Relaxed structures: P4/mmm TiAl(110) on F-43m ZnS(110)

4 cells of TiAl(110) on 3 of ZnS(110), with [1-10] along [1-10]; the film is strained by −0.8% and −4.3% in the plane and +2.8% along its normal. The learned potential PET-MAD placed the film on the substrate, for up to three pairs of terminations. DFT then relaxed up to 6 Å on each side of the interface, with the rest of the substrate held and the rest of the film rigid, and the same atoms of each slab alone.

The strained slab of P4/mmm TiAl(110) alone (24 Al and 24 Ti atoms), relaxed in r2SCAN+rVV10:
48
Lattice="3.7975 0 0 0 16.1114 0 0 0 24" pbc="T T F"
Al 0.004 0.458 6.924
Ti 1.903 2.472 6.947
Al 0.004 4.485 6.924
Ti 1.903 6.5 6.947
Al 0.004 8.514 6.924
Ti 1.903 10.527 6.947
Al 0.004 12.541 6.924
Ti 1.903 14.555 6.947
Al 1.903 0.458 8.909
Al 1.903 4.486 8.909
Al 1.903 8.514 8.909
Al 1.903 12.541 8.909
Ti 0.005 2.471 8.959
Ti 0.005 6.5 8.959
Ti 0.005 10.527 8.96
Ti 0.005 14.556 8.96
Al 0.006 0.458 10.973
Ti 1.904 2.472 10.981
Al 0.006 4.486 10.972
Ti 1.904 6.5 10.981
Al 0.006 8.514 10.973
Ti 1.904 10.528 10.982
Al 0.006 12.542 10.972
Ti 1.904 14.555 10.982
Al 1.905 0.458 13.007
Ti 0.007 2.472 13.003
Al 1.905 4.486 13.007
Ti 0.007 6.5 13.003
Al 1.905 8.513 13.007
Ti 0.007 10.528 13.003
Al 1.905 12.541 13.007
Ti 0.007 14.556 13.003
Ti 1.906 2.471 15.034
Ti 1.906 6.499 15.034
Ti 1.906 10.527 15.034
Ti 1.906 14.555 15.034
Al 0.007 0.457 15.056
Al 0.007 4.485 15.056
Al 0.007 8.513 15.056
Al 0.007 12.541 15.056
Al 1.903 0.457 17.041
Al 1.903 4.484 17.041
Al 1.903 8.512 17.041
Al 1.903 12.54 17.041
Ti 0.003 2.472 17.056
Ti 0.003 6.5 17.056
Ti 0.003 10.528 17.056
Ti 0.003 14.556 17.056
